Relaxed structures: Fm-3m NaI(100) on Pnma BaI2(001)

7 cells of NaI(100) on 3 of BaI2(001), with [01-3] along [1-10]; the film is strained by +2.6% and −3.6% in the plane and +0.5% along its normal. The learned potential PET-MAD placed the film on the substrate, for up to three pairs of terminations. DFT then relaxed up to 6 Å on each side of the interface, with the rest of the substrate held and the rest of the film rigid, and the same atoms of each slab alone.

The interface (24 Ba, 90 I and 42 Na atoms), relaxed in r2SCAN+rVV10:
156
Lattice="5.2851 8.8954 0 -10.5702 8.8954 0 0 0 51.84" pbc="T T F"
I -6.616 8.767 6.635
I -1.33 8.767 6.635
I 3.955 8.767 6.635
I 1.316 3.152 7.442
I -3.969 12.047 7.442
I 1.316 12.047 7.442
Ba -3.974 6.72 7.493
Ba 1.312 6.72 7.493
Ba -3.973 15.615 7.493
I -6.616 5.596 9.299
I -1.331 5.597 9.299
I -6.616 14.492 9.299
Ba -1.334 2.142 9.595
Ba -6.619 11.037 9.595
Ba -1.334 11.037 9.595
I -9.252 8.65 10.341
I -3.967 8.65 10.341
I 1.318 8.65 10.341
I -3.964 4.21 12.034
I 1.321 4.21 12.034
I -3.964 13.105 12.034
Ba -6.606 6.656 12.55
Ba -1.321 6.655 12.55
Ba -6.606 15.551 12.55
I -1.321 1.275 13.083
I -6.606 10.17 13.083
I -1.321 10.17 13.083
I -3.964 7.62 14.579
I 1.321 7.621 14.579
I -3.964 16.516 14.579
Ba 1.321 2.24 15.111
Ba -3.964 11.135 15.111
Ba 1.321 11.135 15.111
I -1.321 4.686 15.628
I -6.606 13.581 15.628
I -1.321 13.581 15.628
I -6.606 9.133 17.382
I -1.321 9.133 17.382
I 3.964 9.133 17.382
Ba -3.964 6.688 17.898
Ba 1.321 6.688 17.898
Ba -3.964 15.583 17.898
I 1.321 3.173 18.431
I -3.964 12.068 18.431
I 1.321 12.068 18.431
I -6.606 5.723 19.927
I -1.321 5.723 19.927
I -6.606 14.618 19.927
Ba -1.321 2.208 20.459
Ba -6.606 11.103 20.459
Ba -1.321 11.103 20.459
I -9.249 8.657 20.976
I -3.964 8.657 20.976
I 1.321 8.657 20.976
I 1.311 4.166 22.616
I -3.984 13.046 22.607
I -3.983 4.237 22.729
Ba -6.667 6.599 23.33
Ba -1.308 6.619 23.323
Ba 3.95 6.649 23.315
I -6.623 9.987 23.724
I 3.851 10.088 23.737
I -1.193 10.06 23.768
I 1.337 7.582 25.512
Ba -3.92 11.049 25.518
Ba 1.278 2.221 25.552
I -3.922 7.536 25.583
I -4.094 16.546 25.645
Ba 1.357 11.272 25.81
I -6.6 13.231 26.015
I -1.493 13.398 26.078
I -1.247 4.452 26.161
Na 2.478 6.285 28.288
I 3.164 9.529 28.689
Na -3.593 7.302 28.81
I -2.891 10.579 28.891
I 1.609 2.827 29.039
I -4.369 4.066 29.146
I -6.565 8.206 29.064
Na -9.658 8.519 29.084
Na -2.073 14.011 29.101
Na -1.299 3.816 29.264
I -0.52 6.864 29.297
Na -5.913 11.401 29.395
I -5.135 14.443 29.386
Na 0.129 9.828 29.498
Na 1.685 3.042 32.345
I 2.425 6.17 32.332
I -3.605 7.434 32.267
Na -6.627 8.039 32.276
I -9.643 8.752 32.303
Na 3.193 9.274 32.281
Na -2.867 10.578 32.327
I -2.085 13.755 32.312
I -1.348 3.558 32.359
Na -4.344 4.288 32.362
Na -0.584 6.773 32.397
I -5.873 11.236 32.418
Na -5.123 14.455 32.434
I 0.176 10.002 32.453
I 1.671 2.981 35.539
Na -1.349 3.616 35.539
I -4.37 4.252 35.539
Na 2.426 6.158 35.539
I -0.595 6.793 35.539
Na -3.614 7.429 35.539
I -6.635 8.064 35.539
Na -9.655 8.7 35.539
I 3.181 9.335 35.539
Na 0.161 9.97 35.539
I -2.859 10.606 35.539
Na -5.88 11.241 35.539
Na -2.104 13.783 35.539
I -5.125 14.418 35.539
Na 1.671 2.981 38.748
I -1.349 3.616 38.748
Na -4.37 4.252 38.748
I 2.426 6.158 38.748
Na -0.595 6.793 38.748
I -3.614 7.429 38.748
Na -6.635 8.064 38.748
I -9.655 8.7 38.748
Na 3.181 9.335 38.748
I 0.161 9.97 38.748
Na -2.859 10.606 38.748
I -5.88 11.241 38.748
I -2.104 13.783 38.748
Na -5.125 14.418 38.748
I 1.677 2.979 41.91
I -4.364 4.25 41.91
I -0.588 6.792 41.91
I -6.629 8.062 41.91
I 3.187 9.333 41.91
I -2.853 10.604 41.91
I -5.119 14.416 41.91
Na -1.338 3.624 41.981
Na 2.438 6.166 41.981
Na -3.603 7.436 41.981
Na -9.643 8.707 41.981
Na 0.173 9.978 41.981
Na -5.868 11.249 41.981
Na -2.093 13.79 41.981
Na 1.681 2.986 45.014
Na -4.36 4.256 45.014
Na -0.584 6.798 45.014
Na -6.625 8.069 45.014
Na 3.191 9.34 45.014
Na -2.85 10.61 45.014
Na -5.115 14.423 45.014
I -1.34 3.617 45.205
I 2.435 6.159 45.205
I -3.605 7.429 45.205
I -9.645 8.7 45.205
I 0.17 9.971 45.205
I -5.87 11.242 45.205
I -2.095 13.783 45.205

The strained slab of Fm-3m NaI(100) alone (42 I and 42 Na atoms), relaxed in r2SCAN+rVV10:
84
Lattice="5.2851 8.8954 0 -10.5702 8.8954 0 0 0 30.24" pbc="T T F"
I 1.678 2.983 7.063
I -4.36 4.253 7.065
I -0.589 6.795 7.067
I -6.629 8.061 7.063
I 3.189 9.332 7.06
I -2.853 10.606 7.063
I -5.115 14.416 7.068
Na -3.611 7.434 7.249
Na -2.09 13.793 7.25
Na -1.339 3.631 7.251
Na 2.433 6.163 7.253
Na -9.65 8.694 7.251
Na 0.165 9.96 7.254
Na -5.871 11.254 7.252
Na 1.678 2.983 10.272
Na -4.363 4.253 10.275
Na -0.589 6.79 10.279
Na -6.631 8.06 10.277
Na 3.184 9.328 10.271
Na -2.853 10.605 10.27
Na -5.118 14.418 10.276
I -1.344 3.614 10.351
I 2.43 6.157 10.351
I -3.61 7.428 10.352
I -9.65 8.699 10.35
I 0.166 9.968 10.352
I -5.875 11.239 10.352
I -2.1 13.781 10.351
I 1.671 2.981 13.514
Na -1.349 3.616 13.514
I -4.37 4.252 13.514
Na 2.426 6.158 13.514
I -0.595 6.793 13.514
Na -3.614 7.429 13.514
I -6.635 8.064 13.514
Na -9.655 8.7 13.514
I 3.181 9.335 13.514
Na 0.161 9.97 13.514
I -2.859 10.606 13.514
Na -5.88 11.241 13.514
Na -2.104 13.783 13.514
I -5.125 14.418 13.514
Na 1.671 2.981 16.722
I -1.349 3.616 16.722
Na -4.37 4.252 16.722
I 2.426 6.158 16.722
Na -0.595 6.793 16.722
I -3.614 7.429 16.722
Na -6.635 8.064 16.722
I -9.655 8.7 16.722
Na 3.181 9.335 16.722
I 0.161 9.97 16.722
Na -2.859 10.606 16.722
I -5.88 11.241 16.722
I -2.104 13.783 16.722
Na -5.125 14.418 16.722
I 1.677 2.979 19.885
I -4.364 4.25 19.885
I -0.588 6.792 19.885
I -6.629 8.062 19.885
I 3.187 9.333 19.885
I -2.853 10.604 19.885
I -5.119 14.416 19.885
Na -1.338 3.624 19.955
Na 2.438 6.166 19.955
Na -3.603 7.436 19.955
Na -9.643 8.707 19.955
Na 0.173 9.978 19.955
Na -5.868 11.249 19.955
Na -2.093 13.79 19.955
Na 1.681 2.986 22.989
Na -4.36 4.256 22.989
Na -0.584 6.798 22.989
Na -6.625 8.069 22.989
Na 3.191 9.34 22.989
Na -2.85 10.61 22.989
Na -5.115 14.423 22.989
I -1.34 3.617 23.18
I 2.435 6.159 23.18
I -3.605 7.429 23.18
I -9.645 8.7 23.18
I 0.17 9.971 23.18
I -5.87 11.242 23.18
I -2.095 13.783 23.18
